Relaxed structures from a DFT study of interstitial H in amorphous In-Zn oxide (In:Zn = 2:1)

They can include metastable forms and reference structures, such as a clean host or a free molecule. Learned potentials proposed many of the starting structures, and made any amorphous part.

A periodic cell (HIn48O96Zn24, charge +1), relaxed in HSE06:
169
Lattice="13.0018 0 0 0 13.0018 0 0 0 13.0018" pbc="T T T"
O 4.372 11.33 0.022
O 6.785 12.943 -0.001
O 3.931 4.044 0.108
O 6.76 5.26 0.074
In 8.773 4.774 0.25
O 4.574 7.47 0.315
Zn 2.643 2.755 0.688
Zn 12.541 3.864 0.725
O 7.696 2.882 0.939
O 2.197 6.214 1.062
In 5.651 3.421 1.162
O 4.323 1.674 1.338
Zn 5.918 6.451 1.312
Zn 0.291 6.692 1.284
O 9.713 12.224 1.261
In 2.885 8.264 1.453
O 11.035 3.032 1.731
Zn 10.142 10.384 1.714
O 12.211 10.535 1.664
O 0.069 0.787 1.828
In 10.797 1.009 1.843
In 7.689 12.534 1.844
O 4.71 9.551 1.98
Zn 4.515 11.46 2.101
O 9.303 5.094 2.241
O 12.776 5.133 2.187
O 4.941 5.03 2.533
O 6.991 7.455 2.523
O 0.942 8.112 2.566
O 2.946 12.384 2.632
O 2.243 3.118 2.671
In 2.857 5.207 2.738
O 8.752 1.131 2.809
Zn 12.757 12.142 2.788
In 8.41 3.204 3.02
O 5.93 12.475 3.023
O 10.288 9.099 3.147
In 3.347 1.358 3.249
O 3.535 7.362 3.228
Zn 0.573 2.06 3.253
O 6.35 2.95 3.279
In 11.181 4.506 3.315
In 12.348 9.208 3.296
In 8.715 6.71 3.505
O 8.293 11.264 3.476
In 5.393 8.284 3.579
O 11.229 0.076 3.765
Zn 6.071 1.248 4.081
O 0.384 10.902 4.111
In 5.815 4.677 4.427
O 1.574 0.827 4.505
O 9.895 3.21 4.535
O 12.66 3.269 4.524
O 7.836 4.959 4.465
In 1.924 7.858 4.52
In 2.352 11.733 4.485
In 9.263 12.892 4.483
Zn 9.098 9.801 4.629
O 10.521 5.994 4.71
O 2.867 9.739 4.654
O 2.308 5.651 4.761
In 6.529 11.45 4.939
O 4.408 1.643 4.966
O 8.497 8.058 5
O 5.55 6.785 5.146
H 11.534 11.763 5.08
O 12.882 8.349 5.174
O 7.323 0.467 5.308
O 5.84 9.432 5.303
In 0.9 4.492 5.665
O 4.505 11.85 5.679
In 11.308 2.318 5.86
O 11.318 11.195 5.853
Zn 11.438 7.161 5.981
In 9.198 4.657 6.057
O 8.313 10.994 6.068
O 9.883 0.873 6.236
In 0.221 10.271 6.177
O 5.093 4.41 6.336
In 7.027 7.755 6.348
In 4.009 9.884 6.362
In 4.007 6.196 6.484
O 2.81 7.917 6.535
O 1.636 11.766 6.531
Zn 4.476 0.605 6.607
In 1.43 0.882 6.6
O 1.68 2.98 6.712
O 0.017 5.978 6.816
O 10.918 3.955 7.095
In 7.929 1.115 7.2
O 8.018 6.024 7.201
O 12.412 1.042 7.266
O 8.062 3.209 7.455
In 10.914 12.472 7.47
O 10.614 7.668 7.642
O 5.999 0.484 7.897
In 1.262 7.321 7.911
O 0.349 9.183 7.876
O 3.019 1.069 8.014
In 6.404 4.724 7.981
O 7.721 8.761 8.041
Zn 8.126 10.752 7.977
O 2.693 5.505 8.064
O 5.314 6.868 8.192
O 4.666 10.168 8.291
O 8.992 12.558 8.312
In 2.791 3.36 8.396
In 12.038 5.073 8.497
O 4.914 3.478 8.94
In 8.943 7.004 8.908
O 11.565 11.132 8.899
In 11.64 8.847 9.049
Zn 5.47 11.855 8.991
Zn 12.523 1.933 9.114
O 0.37 3.667 9.252
In 9.036 3.58 9.518
O 2.437 8.08 9.541
In 6.215 8.865 9.484
In 5.758 1.734 9.606
O 10.269 5.335 9.587
In 3.75 6.476 9.641
O 12.759 6.823 9.616
O 10.652 2.084 9.725
O 7.525 4.99 9.706
Zn 3.319 9.806 9.692
O 7.022 10.901 9.715
Zn 9.417 0.574 9.864
O 7.801 1.818 9.906
In 2.625 0.616 10.098
In 0.206 11.455 10.086
O 0.488 0.571 10.167
O 2.312 11.352 10.224
O 4.696 0.072 10.381
O 2.742 2.774 10.417
O 10.199 8.086 10.365
O 7.505 7.616 10.611
O 12.912 9.437 10.722
O 4.717 9.066 10.879
O 4.833 5.554 11.024
Zn 1.06 4.04 11.097
Zn 4.355 3.653 11.188
O 2.093 5.811 11.16
Zn 6.712 5.906 11.212
In 1.107 7.663 11.164
In 11.186 6.308 11.344
O 8.893 12.85 11.507
Zn 7.475 11.51 11.552
Zn 11.021 2.684 11.654
O 5.698 2.231 11.773
O 9.181 3.356 11.758
O 12.01 4.421 11.885
In 8.906 8.535 11.983
In 7.797 1.73 12.139
O 2.551 0.365 12.309
O 0.264 11.664 12.272
In 2.39 11.206 12.376
Zn 10.381 12.111 12.444
In 4.734 0.441 12.622
O 11.315 0.952 12.599
Zn 3.51 5.892 12.591
O 9.552 6.614 12.622
O 7.382 9.862 12.627
In 0.417 0.77 12.671
O 12.558 7.479 12.656
O 10.338 10.045 12.659
O 0.947 2.821 12.79
O 1.879 9.211 12.83
In 5.375 9.372 12.847
In 12.459 9.674 12.788

A periodic cell (HIn48O96Zn24, charge +1), relaxed in r2SCAN:
169
Lattice="13.0018 0 0 0 13.0018 0 0 0 13.0018" pbc="T T T"
O 3.921 4.042 0.106
O 6.725 5.271 0.081
O 4.35 11.347 0.052
O 6.805 12.947 0.093
In 8.749 4.824 0.239
O 4.608 7.462 0.31
Zn 2.642 2.723 0.59
Zn 12.627 4.04 0.646
O 7.69 2.922 0.978
O 2.196 6.227 0.991
In 5.631 3.422 1.188
Zn 0.3 6.761 1.234
Zn 5.954 6.485 1.344
O 4.269 1.65 1.362
In 2.901 8.275 1.422
O 9.801 12.11 1.376
O 12.206 10.47 1.633
Zn 10.084 10.212 1.662
O 0.188 0.665 1.752
In 10.91 0.953 1.899
O 11.537 2.94 1.9
In 7.755 12.473 1.933
O 4.689 9.566 1.964
Zn 4.465 11.472 2.122
O 9.419 5.067 2.19
O 12.852 5.218 2.186
O 4.942 5.048 2.51
O 0.978 8.137 2.533
Zn 0.204 11.935 2.472
O 2.147 3.13 2.583
O 7.024 7.494 2.554
O 10.317 8.585 2.646
O 8.852 1.155 2.736
In 2.838 5.229 2.704
O 2.8 12.305 2.675
Zn 0.296 2.429 2.844
In 8.378 3.244 3.043
O 5.934 12.4 3.041
In 3.116 1.334 3.163
O 3.54 7.322 3.192
In 12.266 9.097 3.227
O 6.311 2.941 3.335
In 11.221 4.582 3.323
In 8.935 6.963 3.381
In 5.368 8.322 3.573
O 8.466 11.296 3.685
O 11.407 0.62 4.003
O 0.398 10.858 4.035
Zn 5.915 1.247 4.099
H 0.343 0.514 4.326
In 5.878 4.789 4.397
O 7.897 5.083 4.368
In 9.405 0.003 4.478
O 1.269 0.789 4.532
O 9.884 3.24 4.499
O 12.693 3.383 4.496
In 1.915 7.873 4.493
O 3.045 9.657 4.547
In 2.407 11.614 4.597
O 10.538 6.054 4.687
O 2.342 5.655 4.77
O 4.167 1.453 4.911
O 8.715 8.259 5.01
In 6.545 11.486 4.981
O 12.827 8.345 5.118
O 7.293 0.542 5.245
O 5.571 6.845 5.168
Zn 9.286 10.032 5.238
O 5.905 9.445 5.295
In 11.345 2.215 5.686
In 0.927 4.495 5.7
O 4.425 11.793 5.72
O 10.93 10.957 5.869
In 9.222 4.664 6.008
Zn 11.41 7.189 5.984
In 12.924 10.339 6.083
O 9.812 0.905 6.306
O 5.101 4.405 6.29
In 7.162 7.827 6.258
In 4.068 9.77 6.375
O 8.056 11.071 6.364
In 3.994 6.189 6.454
O 2.796 7.934 6.523
O 1.495 11.725 6.522
Zn 4.412 0.541 6.632
In 1.36 0.827 6.706
O 1.716 2.909 6.665
O 0.001 6.012 6.786
O 10.954 3.891 7.018
O 8.007 6.034 7.13
In 7.878 1.09 7.196
O 12.344 0.969 7.28
In 10.785 12.373 7.413
O 8.027 3.218 7.469
O 10.568 7.641 7.63
O 0.263 9.234 7.792
O 5.942 0.456 7.904
In 6.404 4.738 7.948
In 1.205 7.383 7.873
O 3.003 1.018 8.04
O 2.65 5.476 8.002
O 7.705 8.723 8.095
O 5.264 6.873 8.228
Zn 8.017 10.786 8.221
O 4.667 10.147 8.317
In 2.783 3.344 8.375
In 12.02 5.05 8.437
O 8.935 12.58 8.414
O 4.917 3.483 8.929
In 8.884 6.974 8.912
O 11.483 11.139 8.935
In 11.577 8.875 9.01
Zn 5.442 11.832 9.039
Zn 12.466 1.927 9.066
O 0.385 3.638 9.197
In 9.011 3.58 9.507
O 2.415 8.086 9.495
In 6.114 8.774 9.468
In 5.76 1.732 9.621
O 10.265 5.313 9.555
In 3.685 6.418 9.617
O 12.734 6.816 9.587
O 7.547 5.092 9.681
Zn 3.28 9.809 9.693
O 10.651 2.107 9.773
Zn 9.445 0.59 9.915
O 6.94 10.863 9.867
O 7.796 1.831 9.951
In 0.173 11.462 10.044
In 2.622 0.616 10.122
O 0.456 0.6 10.191
O 2.292 11.374 10.193
O 10.145 8.091 10.338
O 4.703 0.067 10.415
O 2.752 2.775 10.417
O 7.417 7.653 10.7
O 12.909 9.43 10.664
O 4.643 9.085 10.91
Zn 1.067 4.029 11.033
O 4.82 5.539 11.016
O 2.09 5.786 11.12
In 1.101 7.654 11.127
Zn 4.364 3.644 11.191
Zn 6.685 5.92 11.229
In 11.162 6.329 11.29
Zn 7.464 11.537 11.644
O 8.89 12.871 11.567
Zn 11.017 2.709 11.668
O 5.698 2.236 11.817
O 9.177 3.379 11.776
O 11.999 4.441 11.853
In 8.872 8.564 11.981
In 7.811 1.737 12.194
O 2.542 0.379 12.317
O 0.239 11.658 12.254
In 2.379 11.201 12.353
Zn 10.371 12.111 12.497
In 4.751 0.43 12.646
In 0.383 0.791 12.571
Zn 3.536 5.901 12.573
O 9.539 6.643 12.594
O 12.543 7.474 12.61
O 10.328 10.077 12.582
O 11.262 0.98 12.657
O 0.943 2.846 12.727
In 12.43 9.658 12.724
O 1.86 9.203 12.79
In 5.395 9.382 12.846
O 7.41 9.915 12.763

A periodic cell (HIn48O96Zn24, charge +1), relaxed in HSE06:
169
Lattice="13.0018 0 0 0 13.0018 0 0 0 13.0018" pbc="T T T"
O 3.933 4.033 0.12
O 6.738 5.293 0.064
O 4.338 11.35 0.057
O 6.795 12.95 0.105
In 8.739 4.836 0.235
O 4.609 7.471 0.31
Zn 2.628 2.743 0.613
Zn 12.615 4.025 0.646
O 7.644 2.929 0.977
O 2.214 6.217 1.026
In 5.612 3.416 1.222
Zn 0.318 6.77 1.237
Zn 5.963 6.487 1.333
O 4.261 1.644 1.371
In 2.912 8.268 1.429
O 9.801 12.114 1.393
O 12.222 10.441 1.616
Zn 10.108 10.205 1.652
O 0.187 0.651 1.751
In 10.921 0.956 1.9
O 11.553 2.928 1.923
In 7.76 12.5 1.938
O 4.693 9.563 1.964
Zn 4.468 11.472 2.133
O 9.407 5.053 2.182
O 12.798 5.235 2.158
O 4.946 5.047 2.529
O 1 8.137 2.542
Zn 0.202 11.916 2.461
O 2.15 3.129 2.6
O 7.033 7.479 2.564
O 8.855 1.179 2.715
In 2.856 5.235 2.728
O 10.339 8.591 2.668
O 2.813 12.31 2.718
Zn 0.293 2.418 2.884
In 8.376 3.26 3.033
O 5.95 12.402 3.041
In 3.114 1.334 3.172
O 3.558 7.339 3.206
In 12.29 9.089 3.222
In 11.215 4.582 3.318
O 6.324 2.963 3.355
In 8.948 6.973 3.389
In 5.389 8.319 3.563
O 8.473 11.338 3.694
O 11.391 0.641 3.999
O 0.386 10.853 4.035
Zn 5.917 1.263 4.11
H 0.329 0.518 4.33
In 5.899 4.817 4.403
O 7.907 5.103 4.372
In 9.395 0.048 4.463
O 1.243 0.817 4.531
O 9.871 3.252 4.495
O 12.681 3.408 4.521
In 1.929 7.867 4.5
O 3.01 9.663 4.589
In 2.392 11.611 4.613
O 10.537 6.055 4.679
O 2.324 5.658 4.757
O 4.165 1.449 4.907
O 8.716 8.276 5.001
In 6.548 11.499 4.974
O 12.843 8.34 5.108
O 7.296 0.552 5.248
O 5.585 6.863 5.185
Zn 9.281 10.061 5.23
O 5.908 9.456 5.262
In 11.326 2.238 5.691
In 0.938 4.497 5.71
O 4.427 11.786 5.719
O 10.944 10.946 5.896
In 9.225 4.678 6.001
Zn 11.43 7.181 5.982
In 12.925 10.326 6.081
In 7.184 7.83 6.248
O 9.816 0.903 6.296
O 5.124 4.433 6.285
In 4.095 9.765 6.359
O 8.032 11.072 6.361
In 4.029 6.206 6.49
O 2.811 7.915 6.527
O 1.453 11.753 6.501
Zn 4.411 0.53 6.635
In 1.34 0.845 6.701
O 1.722 2.919 6.677
O 0.017 6 6.804
O 10.94 3.914 7.008
O 8.012 6.032 7.132
In 7.884 1.086 7.189
O 12.333 0.99 7.274
In 10.799 12.38 7.403
O 8.032 3.201 7.48
O 10.579 7.634 7.634
O 0.263 9.206 7.773
O 5.955 0.452 7.904
In 6.422 4.714 7.943
In 1.217 7.374 7.87
O 2.982 1.004 8.029
O 2.673 5.457 8.005
O 7.695 8.714 8.08
Zn 8.021 10.79 8.214
O 5.254 6.864 8.257
O 4.664 10.132 8.301
In 2.828 3.329 8.354
In 12.004 5.054 8.44
O 8.958 12.591 8.399
O 4.936 3.447 8.898
In 8.895 6.978 8.902
O 11.518 11.14 8.912
In 11.592 8.867 9.004
Zn 5.434 11.822 9.038
Zn 12.449 1.926 9.076
O 0.339 3.646 9.207
In 9.004 3.578 9.522
O 2.412 8.064 9.498
In 6.122 8.773 9.462
In 5.761 1.712 9.618
O 10.255 5.316 9.558
In 3.673 6.4 9.624
O 12.732 6.813 9.59
O 7.539 5.066 9.671
Zn 3.282 9.79 9.678
O 10.629 2.11 9.781
Zn 9.412 0.595 9.922
O 6.943 10.863 9.851
O 7.781 1.839 9.976
In 0.178 11.463 10.048
In 2.614 0.616 10.115
O 0.46 0.592 10.189
O 2.288 11.36 10.187
O 10.157 8.094 10.329
O 4.685 0.064 10.403
O 2.753 2.775 10.385
O 7.44 7.639 10.658
O 12.913 9.431 10.659
O 4.665 9.102 10.9
Zn 1.056 4.029 11.019
O 4.806 5.519 11.01
O 2.085 5.796 11.138
In 1.092 7.651 11.12
Zn 4.356 3.628 11.203
Zn 6.673 5.918 11.203
In 11.163 6.327 11.288
Zn 7.462 11.527 11.644
O 8.875 12.877 11.58
Zn 10.998 2.708 11.672
O 5.674 2.206 11.802
O 9.158 3.373 11.801
O 11.98 4.444 11.86
In 8.873 8.551 11.957
In 7.78 1.745 12.202
O 0.248 11.651 12.247
O 2.54 0.364 12.301
In 2.381 11.189 12.331
Zn 10.353 12.121 12.513
In 4.738 0.426 12.647
In 0.39 0.782 12.579
Zn 3.536 5.894 12.583
O 9.541 6.643 12.58
O 12.551 7.482 12.602
O 10.321 10.07 12.582
O 11.277 0.979 12.667
O 0.941 2.835 12.719
In 12.422 9.655 12.705
O 7.394 9.879 12.722
O 1.886 9.199 12.792
In 5.378 9.388 12.842

A periodic cell (HIn48O96Zn24, charge +1), relaxed in r2SCAN:
169
Lattice="13.0018 0 0 0 13.0018 0 0 0 13.0018" pbc="T T T"
O 4.393 11.369 0.013
O 3.937 4.068 0.098
O 6.754 5.291 0.107
O 6.816 12.945 0.081
In 8.788 4.8 0.234
O 4.613 7.496 0.299
Zn 2.637 2.823 0.735
Zn 12.583 3.874 0.698
O 7.701 2.897 0.934
O 2.263 6.241 1.014
Zn 0.379 6.647 1.131
In 5.668 3.483 1.178
Zn 5.953 6.523 1.34
O 9.867 12.159 1.336
O 4.373 1.724 1.381
In 2.898 8.29 1.421
O 11.005 3.114 1.64
Zn 10.033 10.248 1.667
O 0.035 0.618 1.765
In 10.833 1.077 1.792
O 12.094 10.162 1.813
In 7.801 12.455 1.906
O 4.664 9.608 1.95
O 12.855 5.156 2.111
Zn 4.538 11.524 2.099
O 9.282 5.139 2.224
O 10.002 8.471 2.321
Zn 12.812 11.851 2.331
O 4.999 5.1 2.531
O 6.945 7.571 2.566
O 0.897 8.081 2.555
O 2.987 12.461 2.647
O 2.27 3.217 2.67
In 2.894 5.249 2.745
O 8.837 1.133 2.764
In 8.492 3.229 2.94
In 11.882 8.295 3.123
O 6.031 12.411 3.052
In 11.215 4.599 3.237
O 3.513 7.388 3.21
In 3.291 1.482 3.272
In 8.83 6.991 3.342
O 6.468 3.065 3.364
Zn 0.232 1.67 3.468
H 0.774 10.156 3.483
In 5.325 8.396 3.586
O 8.591 11.273 3.643
O 11.399 0.789 3.943
O 0.527 10.99 3.913
Zn 6.112 1.328 4.075
O 10.986 6.512 4.17
O 12.657 3.339 4.437
In 5.958 4.872 4.414
O 9.872 3.401 4.517
O 7.959 5.34 4.53
In 1.885 7.922 4.499
In 9.471 12.989 4.485
O 1.611 0.853 4.557
O 2.939 9.771 4.551
In 2.486 11.819 4.557
O 2.349 5.72 4.791
O 4.447 1.635 4.962
O 8.825 8.261 5.044
O 12.789 8.482 5.043
In 6.543 11.529 4.995
O 5.565 6.92 5.18
Zn 9.306 10.072 5.227
O 7.388 0.524 5.252
O 5.884 9.507 5.299
In 0.914 4.505 5.588
In 11.302 2.316 5.738
O 4.429 11.883 5.729
O 10.956 11.097 5.792
Zn 11.399 7.201 5.961
In 12.921 10.373 6.028
In 9.031 4.563 6.149
In 7.201 7.85 6.234
O 9.834 0.951 6.306
O 5.143 4.485 6.297
In 4.016 9.857 6.356
O 8.065 11.076 6.35
In 3.989 6.234 6.452
O 2.797 7.986 6.505
O 1.442 11.75 6.472
Zn 4.439 0.666 6.629
In 1.36 0.87 6.65
O 1.651 2.979 6.672
O 12.999 6.027 6.718
O 10.894 4.011 6.988
In 7.893 1.066 7.22
O 7.964 6.069 7.225
O 12.352 1.045 7.281
In 10.848 12.43 7.423
O 7.978 3.208 7.49
O 10.592 7.585 7.625
O 0.229 9.214 7.73
In 1.214 7.388 7.847
O 5.955 0.473 7.906
O 2.975 1.069 8.029
In 6.322 4.812 8.037
O 2.644 5.54 8.017
O 7.72 8.752 8.082
Zn 8.035 10.794 8.214
O 5.254 6.903 8.262
O 4.652 10.179 8.302
In 2.689 3.398 8.401
In 12.014 5.107 8.408
O 8.979 12.571 8.4
O 4.854 3.5 8.938
In 8.886 6.997 8.944
O 11.515 11.149 8.92
In 11.595 8.876 9.001
Zn 5.433 11.855 9.033
Zn 12.493 1.954 9.09
O 0.374 3.687 9.193
In 8.997 3.589 9.538
O 2.397 8.133 9.481
In 6.12 8.791 9.451
In 5.746 1.761 9.608
O 10.261 5.319 9.555
In 3.673 6.473 9.645
O 12.744 6.841 9.564
O 10.651 2.124 9.732
O 7.518 5.059 9.736
Zn 3.287 9.845 9.695
Zn 9.464 0.598 9.907
O 7.796 1.814 9.916
O 6.937 10.882 9.851
In 2.618 0.632 10.116
In 0.155 11.472 10.109
O 0.447 0.603 10.227
O 2.273 11.384 10.228
O 10.169 8.102 10.332
O 4.687 0.093 10.402
O 2.696 2.8 10.436
O 7.441 7.667 10.689
O 12.89 9.448 10.696
O 4.647 9.077 10.894
O 4.827 5.554 11.008
Zn 1.039 4.056 11.075
O 2.086 5.826 11.139
In 1.097 7.69 11.108
Zn 4.33 3.655 11.188
Zn 6.688 5.949 11.263
In 11.187 6.305 11.28
Zn 11.032 2.726 11.643
Zn 7.463 11.543 11.63
O 8.899 12.873 11.551
O 9.185 3.372 11.75
O 5.701 2.252 11.78
O 12.057 4.429 11.835
In 8.907 8.565 11.999
In 7.803 1.728 12.161
O 2.549 0.379 12.324
In 2.399 11.219 12.388
O 0.233 11.643 12.371
Zn 10.407 12.117 12.442
In 0.417 0.8 12.592
O 11.297 0.984 12.576
Zn 3.561 5.921 12.569
O 9.553 6.613 12.552
O 12.554 7.456 12.598
O 10.355 10.109 12.551
In 4.749 0.479 12.665
O 0.965 2.83 12.792
O 1.841 9.225 12.825
In 5.408 9.405 12.834
In 12.429 9.63 12.794
O 7.432 9.92 12.755

A periodic cell (HIn48O96Zn24, charge +1), relaxed in HSE06:
169
Lattice="13.0018 0 0 0 13.0018 0 0 0 13.0018" pbc="T T T"
O 4.38 11.374 0.016
O 3.954 4.064 0.11
O 6.762 5.309 0.094
O 6.808 12.936 0.081
In 8.774 4.818 0.231
O 4.617 7.509 0.301
Zn 12.514 3.853 0.692
Zn 2.616 2.872 0.761
O 7.655 2.892 0.919
O 2.293 6.228 1.057
Zn 0.413 6.634 1.125
In 5.657 3.488 1.206
Zn 5.974 6.537 1.329
O 9.861 12.139 1.337
O 4.38 1.723 1.396
In 2.909 8.284 1.428
Zn 10.073 10.228 1.643
O 10.938 3.086 1.673
O 0.021 0.594 1.773
In 10.841 1.044 1.785
O 12.131 10.127 1.777
O 4.661 9.61 1.947
In 7.796 12.449 1.903
O 12.753 5.17 2.058
Zn 4.527 11.529 2.112
O 9.238 5.137 2.234
O 10.041 8.47 2.344
Zn 12.862 11.805 2.289
O 5.039 5.111 2.551
O 6.962 7.571 2.572
O 0.915 8.055 2.567
O 8.836 1.111 2.732
O 2.328 3.258 2.693
O 2.987 12.468 2.692
In 2.954 5.271 2.783
In 8.541 3.183 2.872
O 6.039 12.406 3.044
In 11.914 8.277 3.126
In 11.188 4.607 3.248
O 3.537 7.414 3.227
In 3.279 1.489 3.278
In 8.854 7.022 3.35
O 6.544 3.118 3.399
Zn 0.181 1.621 3.516
H 0.797 10.153 3.522
In 5.355 8.407 3.572
O 8.593 11.304 3.646
O 11.358 0.817 3.946
O 0.525 10.992 3.914
Zn 6.119 1.389 4.097
O 11.004 6.517 4.171
In 6.029 4.926 4.414
In 9.441 0.013 4.479
O 9.829 3.429 4.519
O 12.634 3.352 4.451
In 1.905 7.922 4.509
O 1.609 0.874 4.573
O 7.982 5.501 4.637
O 2.891 9.788 4.601
In 2.472 11.833 4.591
O 2.337 5.724 4.79
O 4.44 1.632 4.952
O 8.832 8.299 5.04
O 12.814 8.487 5.035
In 6.529 11.554 4.98
O 7.383 0.546 5.245
O 5.566 6.953 5.194
Zn 9.291 10.112 5.235
O 5.887 9.533 5.256
In 0.916 4.502 5.584
In 11.262 2.344 5.74
O 4.418 11.884 5.735
O 10.974 11.083 5.825
Zn 11.433 7.205 5.965
In 12.927 10.366 6.035
In 9.013 4.563 6.176
In 7.241 7.795 6.209
O 9.832 0.946 6.292
O 5.196 4.52 6.28
In 4.051 9.846 6.335
O 8.044 11.132 6.337
In 4.015 6.233 6.47
O 2.819 7.965 6.506
O 1.393 11.784 6.468
Zn 4.436 0.67 6.631
In 1.333 0.891 6.657
O 1.64 2.993 6.685
O 0.007 6.01 6.735
O 10.884 4.037 6.978
In 7.897 1.053 7.21
O 12.332 1.07 7.275
O 7.972 6.059 7.298
In 10.863 12.437 7.413
O 7.991 3.186 7.493
O 10.605 7.632 7.617
O 0.246 9.185 7.713
In 1.231 7.372 7.837
O 5.963 0.477 7.902
O 2.947 1.066 8.025
O 2.656 5.524 8.016
O 7.701 8.756 8.038
In 6.313 4.793 8.056
Zn 8.028 10.802 8.189
O 5.243 6.875 8.284
O 4.649 10.163 8.283
In 2.687 3.387 8.404
In 12.004 5.1 8.416
O 9.005 12.579 8.386
O 4.834 3.464 8.908
In 8.93 7.052 8.918
O 11.56 11.156 8.901
In 11.627 8.885 8.995
Zn 5.423 11.848 9.028
Zn 12.475 1.948 9.099
O 0.344 3.686 9.201
In 6.131 8.782 9.429
O 10.235 5.333 9.545
O 2.397 8.105 9.484
In 5.743 1.753 9.601
In 8.983 3.584 9.558
In 3.661 6.448 9.646
O 12.738 6.829 9.561
O 10.629 2.128 9.738
Zn 3.292 9.82 9.676
O 7.439 4.926 9.775
O 6.939 10.879 9.825
Zn 9.433 0.599 9.91
O 7.78 1.806 9.939
In 2.616 0.635 10.115
In 0.172 11.476 10.111
O 0.455 0.597 10.228
O 2.278 11.369 10.223
O 10.197 8.118 10.325
O 4.671 0.094 10.384
O 2.682 2.8 10.43
O 7.481 7.631 10.614
O 12.912 9.448 10.687
O 4.679 9.088 10.877
O 4.804 5.546 11.008
Zn 1.02 4.05 11.079
In 1.088 7.675 11.093
Zn 4.323 3.643 11.197
O 2.077 5.827 11.158
Zn 6.676 5.936 11.236
In 11.186 6.299 11.273
Zn 11.004 2.707 11.645
Zn 7.459 11.534 11.616
O 8.889 12.873 11.559
O 5.675 2.223 11.764
O 9.168 3.366 11.778
O 12.032 4.419 11.828
In 8.907 8.55 11.963
In 7.771 1.728 12.157
O 2.546 0.363 12.315
In 2.404 11.205 12.365
O 0.246 11.633 12.364
Zn 10.391 12.108 12.445
O 9.556 6.615 12.534
O 10.358 10.089 12.54
In 0.426 0.789 12.599
O 11.314 0.972 12.584
Zn 3.564 5.918 12.579
O 12.569 7.448 12.583
In 4.737 0.482 12.673
O 7.415 9.876 12.696
O 0.941 2.819 12.818
O 1.867 9.221 12.832
In 5.387 9.416 12.825
In 12.432 9.613 12.766
